Relaxed structures from a DFT study of Te on N's site at the I2 stacking fault on (0001) in GaN (P63mc)

They can include metastable forms and reference structures, such as a clean host or a free molecule. Learned potentials proposed many of the starting structures, and made any amorphous part.

A guest at one site (Ga120N119Te, charge +1), relaxed in r2SCAN:
240
Lattice="9.551 -5.5143 0 0 11.0286 0 -1.5918 -0.9191 25.9299" pbc="T T T"
Ga 0.001 0.001 -0.002
N 4.775 -2.757 1.939
N 7.961 -2.757 1.946
N 0.001 0 1.95
N 3.184 -0.001 1.946
N 6.368 0 1.94
N 1.591 2.758 1.946
N 4.776 2.758 1.939
N 7.958 2.758 1.946
N 0 5.514 1.939
N 3.184 5.514 1.94
N 6.368 5.513 1.946
N 1.593 8.273 1.946
Ga 6.365 -3.675 2.568
Ga 1.592 -0.919 2.579
Ga 4.779 -0.921 2.572
Ga 7.96 -0.915 2.572
Ga 0 1.838 2.579
Ga 3.187 1.84 2.569
Ga 6.365 1.837 2.572
Ga 1.592 4.599 2.572
Ga 4.773 4.594 2.572
Ga 7.96 4.596 2.579
Ga 0 7.35 2.568
Ga 3.187 7.351 2.572
N 6.362 -3.673 4.518
N 1.593 -0.919 4.539
N 4.782 -0.922 4.523
N 7.959 -0.912 4.523
N 0 1.839 4.539
N 3.19 1.842 4.518
N 6.362 1.835 4.523
N 1.592 4.602 4.523
N 4.77 4.592 4.523
N 7.959 4.595 4.539
N 0 7.346 4.518
N 3.19 7.349 4.523
Ga 7.947 -2.749 5.14
Ga 3.198 0.007 5.14
Ga 7.959 2.742 5.14
Ga 1.605 2.766 5.14
Ga 6.354 5.521 5.14
Ga 1.593 8.257 5.14
Ga 4.774 -2.756 5.16
Ga 0 0 5.163
Ga 6.368 0 5.16
Ga 4.778 2.758 5.16
Ga 0 5.512 5.16
Ga 3.184 5.514 5.16
N 4.773 -2.755 7.118
N 7.936 -2.74 7.09
N 3.211 0.012 7.09
N 6.368 0 7.117
N 7.957 2.728 7.09
N 1.616 2.774 7.09
N 4.779 2.759 7.118
N 0 5.511 7.118
N 3.184 5.514 7.117
N 6.341 5.526 7.09
N 1.595 8.242 7.09
N 0 0 7.153
Ga 6.364 -3.674 7.747
Ga 1.653 -0.954 7.663
Ga 3.188 1.84 7.747
Ga 0 1.908 7.663
Ga 7.899 4.56 7.663
Ga 0 7.348 7.747
Ga 4.784 -0.92 7.752
Ga 7.957 -0.911 7.752
Ga 6.363 1.832 7.752
Ga 1.595 4.603 7.752
Ga 4.768 4.594 7.752
Ga 3.189 7.346 7.752
N 1.657 -0.956 9.615
N 0 1.912 9.615
N 7.895 4.558 9.615
N 6.369 -3.677 9.712
N 4.781 -0.921 9.71
N 7.959 -0.914 9.71
N 3.183 1.838 9.712
N 6.364 1.835 9.71
N 1.593 4.6 9.71
N 4.771 4.593 9.71
N 3.188 7.349 9.71
N 0 7.353 9.712
Ga 0 0 9.796
Ga 4.773 -2.755 10.35
Ga 7.949 -2.748 10.344
Ga 3.197 0.005 10.344
Ga 6.368 0 10.341
Ga 7.957 2.744 10.344
Ga 1.603 2.766 10.344
Ga 4.779 2.759 10.35
Ga 0 5.511 10.35
Ga 3.184 5.514 10.341
Ga 6.355 5.519 10.344
Ga 1.595 8.258 10.344
N 4.759 -2.747 12.313
N 7.902 -2.671 12.319
Te 0 0 12.252
N 3.287 0.007 12.319
N 6.368 0 12.299
N 7.914 2.664 12.319
N 1.65 2.843 12.319
N 4.793 2.767 12.313
N 0 5.494 12.313
N 3.184 5.514 12.299
N 6.265 5.521 12.319
N 1.638 8.179 12.319
Ga 3.178 -1.834 12.974
Ga 6.308 -1.786 12.971
Ga 7.944 0.841 12.971
Ga 4.851 0.945 12.971
Ga 0 3.669 12.974
Ga 3.244 3.728 12.971
Ga 6.374 3.68 12.974
Ga 1.607 6.355 12.971
Ga 4.701 6.459 12.971
Ga 7.596 -4.385 13.123
Ga 1.956 1.129 13.123
Ga 0 8.771 13.123
N 3.177 -1.834 14.923
N 6.348 -1.831 14.927
N 4.792 0.933 14.927
N 7.964 0.899 14.927
N 0 3.668 14.923
N 3.204 3.683 14.927
N 6.375 3.68 14.923
N 1.588 6.413 14.927
N 4.76 6.447 14.927
N 7.903 -4.562 15.011
N 1.649 0.952 15.011
N 0 9.125 15.011
Ga 6.311 -3.643 15.647
Ga 1.599 -0.923 15.589
Ga 4.765 -0.904 15.583
Ga 7.952 -0.936 15.583
Ga 0 1.846 15.589
Ga 6.386 1.84 15.583
Ga 3.241 1.871 15.647
Ga 1.6 4.579 15.583
Ga 4.786 4.611 15.583
Ga 7.953 4.591 15.589
Ga 0 7.287 15.647
Ga 3.166 7.354 15.583
N 1.591 -0.918 17.529
N 4.771 -0.913 17.527
N 7.957 -0.926 17.527
N 0 1.836 17.529
N 6.375 1.839 17.527
N 1.595 4.588 17.527
N 4.781 4.601 17.527
N 7.961 4.596 17.529
N 3.176 7.354 17.527
N 6.35 -3.666 17.567
N 3.202 1.849 17.567
N 0 7.332 17.567
Ga 7.957 -4.594 18.175
Ga 3.182 -1.837 18.177
Ga 6.361 -1.827 18.189
Ga 1.595 0.921 18.175
Ga 4.789 0.92 18.189
Ga 7.954 0.908 18.189
Ga 0 3.674 18.177
Ga 3.191 3.687 18.189
Ga 6.37 3.678 18.177
Ga 1.598 6.422 18.189
Ga 4.763 6.434 18.189
Ga 0 9.188 18.175
N 7.959 -4.595 20.118
N 3.184 -1.838 20.119
N 6.366 -1.834 20.127
N 1.593 0.92 20.118
N 4.78 0.919 20.127
N 7.957 0.916 20.127
N 0 3.677 20.119
N 3.186 3.68 20.127
N 6.368 3.676 20.119
N 1.595 6.431 20.127
N 4.772 6.433 20.127
N 0 9.19 20.118
Ga 6.367 -3.676 20.761
Ga 1.591 -0.919 20.76
Ga 4.774 -0.919 20.767
Ga 7.96 -0.92 20.768
Ga 0 1.837 20.76
Ga 3.184 1.839 20.761
Ga 6.369 1.84 20.768
Ga 1.592 4.594 20.767
Ga 4.778 4.596 20.768
Ga 7.96 4.596 20.76
Ga 0 7.352 20.761
Ga 3.183 7.354 20.768
N 6.368 -3.676 22.705
N 1.592 -0.919 22.704
N 4.775 -0.919 22.709
N 7.96 -0.919 22.71
N 0 1.838 22.704
N 3.184 1.838 22.705
N 6.368 1.84 22.71
N 1.592 4.595 22.709
N 4.777 4.595 22.71
N 7.96 4.596 22.705
N 0 7.353 22.705
N 3.184 7.353 22.71
Ga 7.96 -4.595 23.343
Ga 3.182 -1.837 23.345
Ga 6.367 -1.839 23.344
Ga 1.592 0.919 23.343
Ga 4.776 0.92 23.344
Ga 7.96 0.92 23.345
Ga 0 3.674 23.345
Ga 3.185 3.676 23.344
Ga 6.369 3.677 23.347
Ga 1.591 6.434 23.344
Ga 4.777 6.434 23.345
Ga 0 9.191 23.343
N 7.96 -4.596 25.291
N 3.183 -1.837 25.29
N 6.367 -1.839 25.29
N 1.591 0.919 25.29
N 4.777 0.92 25.29
N 7.96 0.92 25.292
N 0.001 3.675 25.29
N 3.185 3.677 25.29
N 6.369 3.677 25.293
N 1.591 6.434 25.29
N 4.777 6.433 25.292
N 0 9.191 25.291
Ga 3.183 -3.676 25.921
Ga 6.369 -3.676 25.926
Ga 1.591 -0.919 25.925
Ga 4.776 -0.919 25.922
Ga 0 1.838 25.925
Ga 3.184 1.838 25.921
Ga 6.367 1.839 25.926
Ga -1.592 4.595 25.921
Ga 1.592 4.595 25.922
Ga 4.776 4.595 25.926
Ga 0.001 7.354 25.926

A guest at one site (Ga120N119Te, charge +1), relaxed in r2SCAN:
240
Lattice="9.551 -5.5143 0 0 11.0286 0 -1.5918 -0.9191 25.9299" pbc="T T T"
Ga 4.776 -2.756 0.008
Ga 7.961 -2.758 0.008
Ga 0.002 0.001 0.007
Ga 3.184 0.001 0.007
Ga 6.367 0.001 0.005
Ga 1.593 2.757 0.007
Ga 4.775 2.757 0.005
Ga 7.959 2.757 0.008
Ga 0.002 5.514 0.008
Ga 3.184 5.513 0.005
Ga 6.367 5.514 0.008
Ga 1.592 8.273 0.008
N 4.777 -2.756 1.953
N 7.961 -2.757 1.953
N 0.001 0.001 1.954
N 3.185 0.001 1.953
N 6.368 0 1.951
N 1.593 2.758 1.953
N 4.775 2.757 1.95
N 7.959 2.757 1.953
N 0.002 5.515 1.953
N 3.184 5.514 1.951
N 6.368 5.514 1.953
N 1.592 8.273 1.953
Ga 6.368 -3.676 2.585
Ga 1.593 -0.919 2.587
Ga 4.777 -0.919 2.587
Ga 7.96 -0.919 2.584
Ga 0.001 1.839 2.587
Ga 3.185 1.839 2.587
Ga 6.367 1.838 2.584
Ga 1.593 4.596 2.587
Ga 4.776 4.595 2.584
Ga 7.959 4.595 2.587
Ga 0.001 7.353 2.585
Ga 3.184 7.353 2.584
N 6.369 -3.676 4.532
N 1.593 -0.919 4.537
N 4.778 -0.92 4.537
N 7.96 -0.919 4.532
N 0 1.839 4.537
N 3.185 1.839 4.537
N 6.367 1.838 4.532
N 1.593 4.598 4.537
N 4.776 4.595 4.532
N 7.958 4.595 4.536
N 0.001 7.353 4.532
N 3.184 7.353 4.532
Ga 4.777 -2.761 5.163
Ga 7.957 -2.755 5.165
Ga -0.001 -0.001 5.164
Ga 3.186 0 5.164
Ga 6.372 0.002 5.163
Ga 1.593 2.759 5.164
Ga 4.779 2.759 5.165
Ga 7.959 2.754 5.163
Ga -0.002 5.517 5.163
Ga 3.187 5.517 5.163
Ga 6.365 5.516 5.163
Ga 1.593 8.269 5.165
N 4.779 -2.765 7.113
N 7.955 -2.754 7.117
N -0.004 -0.003 7.118
N 3.19 -0.003 7.118
N 6.376 0.002 7.113
N 7.957 2.749 7.113
N 1.593 2.763 7.118
N 4.781 2.76 7.117
N -0.005 5.521 7.113
N 3.19 5.521 7.113
N 6.36 5.517 7.113
N 1.593 8.266 7.117
Ga 1.593 -0.924 7.732
Ga 4.793 -0.928 7.725
Ga -0.004 1.841 7.732
Ga 3.189 1.841 7.732
Ga 1.593 4.615 7.725
Ga 7.944 4.586 7.725
Ga 6.369 -3.679 7.753
Ga 7.963 -0.918 7.753
Ga 6.367 1.835 7.753
Ga 4.773 4.596 7.753
Ga -0.001 7.355 7.753
Ga 3.187 7.355 7.753
N 6.375 -3.683 9.712
N 1.593 -0.921 9.69
N 4.813 -0.94 9.671
N 7.97 -0.921 9.712
N -0.001 1.839 9.69
N 3.186 1.839 9.69
N 6.362 1.831 9.712
N 1.593 4.638 9.671
N 4.767 4.594 9.712
N 7.923 4.574 9.671
N -0.002 7.362 9.712
N 3.188 7.362 9.712
Ga -0.045 -0.026 10.245
Ga 3.231 -0.026 10.245
Ga 1.593 2.811 10.245
Ga 4.787 -2.761 10.339
Ga 7.962 -2.758 10.342
Ga 6.377 -0.006 10.339
Ga 4.774 2.756 10.342
Ga 7.95 2.753 10.339
Ga 0.002 5.526 10.339
Ga 3.183 5.526 10.34
Ga 6.359 5.508 10.339
Ga 1.593 8.275 10.342
N -0.057 -0.033 12.201
N 3.242 -0.033 12.201
N 1.592 2.824 12.201
N 4.783 -2.757 12.302
N 7.961 -2.758 12.31
N 6.372 -0.006 12.302
N 4.775 2.757 12.31
N 7.953 2.757 12.302
N 0.004 5.521 12.302
N 3.181 5.521 12.302
N 6.364 5.509 12.302
N 1.593 8.273 12.31
Ga 1.592 0.919 12.433
Ga 7.947 -4.592 12.936
Ga 3.188 -1.85 12.936
Ga 4.789 0.922 12.936
Ga 7.96 0.919 12.931
Ga -0.008 3.686 12.936
Ga 3.193 3.686 12.936
Ga 4.776 6.434 12.931
Ga -0.003 9.179 12.936
Ga 6.367 -1.837 12.951
Ga 6.369 3.677 12.951
Ga 1.592 6.432 12.951
N 7.857 -4.592 14.911
N 3.233 -1.929 14.912
N 6.352 -1.828 14.916
Te 1.592 0.919 14.861
N 4.879 0.922 14.911
N 7.96 0.919 14.886
N 6.384 3.686 14.916
N -0.054 3.764 14.912
N 3.239 3.764 14.912
N 1.592 6.415 14.916
N 4.776 6.434 14.886
N -0.048 9.1 14.911
Ga 6.292 -3.656 15.566
Ga 4.769 -0.915 15.581
Ga 7.904 -0.863 15.566
Ga 6.444 1.858 15.566
Ga 1.592 4.588 15.581
Ga 7.967 4.599 15.581
Ga 4.831 4.652 15.566
Ga -0.02 7.277 15.566
Ga 3.205 7.277 15.566
Ga 1.592 -1.349 15.715
Ga -0.372 2.054 15.715
Ga 3.557 2.054 15.715
N 6.357 -3.672 17.52
N 4.771 -0.916 17.531
N 7.951 -0.911 17.52
N 6.379 1.843 17.52
N 1.592 4.59 17.531
N 4.785 4.603 17.52
N 7.965 4.598 17.53
N -0.001 7.341 17.52
N 3.186 7.341 17.52
N 1.592 -0.982 17.599
N -0.054 1.87 17.599
N 3.239 1.87 17.599
Ga 1.592 0.919 18.141
Ga 7.925 -4.607 18.216
Ga 3.212 -1.862 18.216
Ga 6.367 -1.837 18.177
Ga 4.811 0.908 18.216
Ga 7.96 0.919 18.185
Ga -0.007 3.713 18.216
Ga 3.192 3.713 18.216
Ga 6.369 3.677 18.177
Ga 1.592 6.433 18.177
Ga 4.776 6.434 18.185
Ga -0.027 9.166 18.216
N 7.949 -4.601 20.144
N 3.195 -1.844 20.144
N 6.37 -1.839 20.121
N 1.593 0.919 20.093
N 4.787 0.913 20.145
N 7.96 0.919 20.125
N 0 3.689 20.144
N 3.185 3.689 20.145
N 6.366 3.675 20.121
N 1.592 6.436 20.121
N 4.776 6.434 20.125
N -0.01 9.185 20.144
Ga 6.363 -3.672 20.78
Ga 1.592 -0.918 20.761
Ga 4.784 -0.923 20.785
Ga 7.954 -0.916 20.78
Ga 0.002 1.838 20.761
Ga 3.183 1.838 20.761
Ga 6.373 1.842 20.78
Ga 1.592 4.605 20.785
Ga 4.782 4.598 20.78
Ga 7.952 4.591 20.785
Ga 0.001 7.346 20.78
Ga 3.184 7.346 20.78
N 6.366 -3.674 22.718
N 1.592 -0.917 22.705
N 4.778 -0.92 22.721
N 7.957 -0.918 22.718
N 0.002 1.838 22.705
N 3.183 1.838 22.705
N 6.37 1.84 22.718
N 1.592 4.598 22.721
N 4.779 4.596 22.718
N 7.958 4.595 22.721
N 3.184 7.35 22.718
N 0.001 7.35 22.718
Ga 7.961 -4.594 23.354
Ga 3.182 -1.837 23.354
Ga 6.368 -1.838 23.363
Ga 1.592 0.919 23.351
Ga 4.775 0.921 23.354
Ga 7.96 0.919 23.361
Ga 0 3.675 23.354
Ga 3.185 3.675 23.354
Ga 6.368 3.677 23.363
Ga 1.593 6.434 23.363
Ga 4.776 6.434 23.361
Ga 0.003 9.191 23.354
N 7.961 -4.594 25.298
N 3.183 -1.837 25.297
N 6.368 -1.838 25.303
N 1.592 0.919 25.295
N 4.776 0.92 25.297
N 7.96 0.919 25.302
N 0 3.675 25.297
N 3.185 3.676 25.297
N 6.368 3.677 25.303
N 1.593 6.434 25.303
N 4.776 6.434 25.302
N 0.002 9.191 25.298

A guest at one site (Ga120N119Te, charge +1), relaxed in r2SCAN:
240
Lattice="9.551 -5.5143 0 0 11.0286 0 -1.5918 -0.9191 25.9299" pbc="T T T"
N 4.776 -2.765 1.931
N 7.954 -2.754 1.931
N -0.005 -0.004 1.924
N 3.184 -0.003 1.944
N 6.373 -0.004 1.924
N 1.59 2.758 1.944
N 4.778 2.758 1.944
N 7.966 2.76 1.931
N -0.006 5.517 1.931
N 3.184 5.52 1.924
N 6.374 5.517 1.931
N 1.593 8.264 1.931
Ga 1.58 -0.929 2.547
Ga 4.789 -0.929 2.547
Ga -0.014 1.831 2.547
Ga 6.382 1.831 2.547
Ga 1.591 4.61 2.547
Ga 4.777 4.61 2.547
Ga 6.368 -3.677 2.568
Ga 7.96 -0.92 2.569
Ga 3.184 1.837 2.565
Ga 7.959 4.594 2.569
Ga 0 7.352 2.568
Ga 3.184 7.352 2.569
N 6.368 -3.677 4.524
N 1.569 -0.938 4.497
N 4.8 -0.938 4.497
N 7.958 -0.919 4.527
N -0.027 1.826 4.497
N 6.396 1.826 4.497
N 1.588 4.624 4.497
N 4.78 4.624 4.497
N 7.961 4.595 4.527
N 0.001 7.352 4.524
N 3.184 7.35 4.527
N 3.184 1.837 4.55
Ga 3.184 -0.068 5.065
Ga 1.534 2.79 5.065
Ga 4.834 2.79 5.065
Ga 4.778 -2.768 5.158
Ga 7.95 -2.755 5.158
Ga 0.001 0 5.16
Ga 6.367 0 5.16
Ga 7.969 2.76 5.158
Ga -0.007 5.52 5.158
Ga 3.184 5.513 5.16
Ga 6.375 5.52 5.158
Ga 1.59 8.261 5.158
N 3.184 -0.071 7.011
N 1.531 2.792 7.011
N 4.837 2.792 7.011
N 4.773 -2.77 7.116
N 7.951 -2.75 7.116
N 0.016 0.008 7.13
N 6.353 0.008 7.13
N 7.968 2.765 7.116
N -0.011 5.517 7.116
N 3.184 5.496 7.13
N 6.379 5.517 7.116
N 1.595 8.259 7.116
Ga 3.184 1.837 7.211
Ga 6.368 -3.677 7.749
Ga 0.001 7.352 7.749
Ga 1.6 -0.935 7.752
Ga 4.769 -0.935 7.752
Ga 7.949 -0.914 7.758
Ga -0.009 1.851 7.752
Ga 6.378 1.851 7.752
Ga 1.575 4.596 7.752
Ga 4.793 4.596 7.752
Ga 7.97 4.601 7.758
Ga 3.184 7.34 7.758
N 6.368 -3.677 9.706
N 1.556 -1.016 9.725
N 4.812 -1.016 9.725
N 7.936 -0.906 9.719
Te 3.184 1.837 9.67
N -0.1 1.854 9.725
N 6.469 1.854 9.725
N 7.984 4.608 9.719
N 1.527 4.674 9.725
N 4.841 4.674 9.725
N 3.184 7.324 9.719
N 0.001 7.352 9.706
Ga 4.788 -2.839 10.375
Ga 7.883 -2.728 10.375
Ga 0.016 0.008 10.37
Ga 6.353 0.008 10.37
Ga 8.036 2.786 10.375
Ga 3.184 5.496 10.37
Ga -0.063 5.565 10.375
Ga 6.432 5.565 10.375
Ga 1.58 8.19 10.375
Ga 3.184 -0.421 10.542
Ga 1.228 2.967 10.542
Ga 5.14 2.967 10.542
N 4.771 -2.78 12.332
N 7.943 -2.743 12.332
N 0.011 0.005 12.321
N 6.357 0.005 12.321
N 7.976 2.771 12.332
N -0.021 5.52 12.332
N 3.184 5.501 12.321
N 6.389 5.52 12.332
N 1.597 8.249 12.332
N 3.184 -0.067 12.427
N 1.535 2.79 12.427
N 4.833 2.79 12.427
Ga 7.973 -4.581 12.982
Ga 6.348 -1.835 12.982
Ga 1.584 0.914 13
Ga 4.784 0.914 13
Ga 7.946 0.933 12.983
Ga 3.184 3.685 13
Ga 1.586 6.414 12.982
Ga 4.782 6.414 12.983
Ga 0.02 9.194 12.982
Ga 3.184 -1.907 13.055
Ga -0.059 3.71 13.055
Ga 6.427 3.71 13.055
N 7.966 -4.59 14.928
N 6.36 -1.836 14.928
N 1.592 0.918 14.941
N 4.776 0.918 14.941
N 7.953 0.924 14.929
N 3.184 3.676 14.941
N 1.591 6.424 14.928
N 4.778 6.424 14.929
N 0.009 9.193 14.928
N 3.184 -1.863 14.975
N -0.02 3.687 14.975
N 6.388 3.687 14.975
Ga 6.368 -3.677 15.577
Ga 1.594 -0.921 15.592
Ga 4.774 -0.921 15.592
Ga 7.939 -0.908 15.598
Ga 0 1.84 15.592
Ga 3.184 1.837 15.588
Ga 6.368 1.84 15.592
Ga 1.59 4.593 15.592
Ga 4.778 4.593 15.592
Ga 7.98 4.606 15.598
Ga 3.184 7.328 15.598
Ga 0 7.352 15.577
N 6.368 -3.677 17.521
N 1.593 -0.92 17.531
N 4.775 -0.92 17.531
N 7.953 -0.916 17.535
N 0.001 1.838 17.531
N 3.184 1.837 17.529
N 6.367 1.838 17.531
N 1.592 4.594 17.531
N 4.776 4.594 17.531
N 7.967 4.599 17.535
N 3.184 7.344 17.535
N 0 7.352 17.521
Ga 7.96 -4.592 18.173
Ga 3.184 -1.842 18.169
Ga 6.365 -1.84 18.173
Ga 1.593 0.919 18.173
Ga 4.775 0.919 18.172
Ga 7.96 0.922 18.172
Ga -0.002 3.677 18.169
Ga 3.184 3.675 18.172
Ga 6.371 3.677 18.169
Ga 1.589 6.431 18.173
Ga 4.779 6.431 18.172
Ga 0.004 9.188 18.173
N 7.96 -4.595 20.115
N 3.184 -1.839 20.113
N 6.367 -1.84 20.115
N 1.592 0.918 20.115
N 4.775 0.918 20.115
N 7.96 0.92 20.115
N 0 3.676 20.113
N 3.184 3.675 20.115
N 6.369 3.676 20.113
N 1.591 6.432 20.115
N 4.777 6.432 20.115
N 0.002 9.189 20.115
Ga 6.368 -3.677 20.753
Ga 1.593 -0.92 20.753
Ga 4.775 -0.92 20.752
Ga 7.959 -0.92 20.75
Ga 0.001 1.838 20.753
Ga 3.184 1.837 20.753
Ga 6.367 1.838 20.751
Ga 1.592 4.594 20.752
Ga 4.776 4.594 20.751
Ga 7.961 4.595 20.751
Ga 0 7.352 20.753
Ga 3.184 7.351 20.75
N 6.368 -3.677 22.698
N 1.592 -0.919 22.699
N 4.775 -0.919 22.698
N 7.96 -0.92 22.696
N 0.001 1.837 22.699
N 3.183 1.837 22.7
N 6.367 1.837 22.696
N 1.592 4.594 22.698
N 4.775 4.594 22.696
N 7.961 4.595 22.698
N 0 7.352 22.698
N 3.184 7.352 22.696
Ga 7.96 -4.595 23.333
Ga 3.183 -1.839 23.333
Ga 6.368 -1.839 23.328
Ga 1.592 0.918 23.335
Ga 4.776 0.919 23.333
Ga 7.959 0.918 23.33
Ga 0 3.675 23.333
Ga 3.185 3.675 23.333
Ga 6.368 3.675 23.328
Ga 1.592 6.433 23.328
Ga 4.776 6.432 23.33
Ga 0.001 9.19 23.333
N 7.96 -4.595 25.283
N 3.183 -1.84 25.283
N 6.368 -1.839 25.276
N 1.592 0.918 25.287
N 4.776 0.92 25.283
N 7.96 0.918 25.278
N -0.001 3.675 25.283
N 3.185 3.675 25.283
N 6.367 3.675 25.276
N 1.592 6.433 25.276
N 4.776 6.433 25.278
N 0.002 9.189 25.283
Ga 6.365 -3.675 25.909
Ga 1.592 -0.92 25.915
Ga 4.778 -0.921 25.905
Ga 7.956 -0.918 25.909
Ga 0 1.838 25.915
Ga 3.185 1.838 25.915
Ga 6.371 1.84 25.909
Ga 1.592 4.597 25.905
Ga 4.779 4.596 25.909
Ga 7.957 4.593 25.905
Ga 0.001 7.348 25.909
Ga 3.184 7.348 25.909
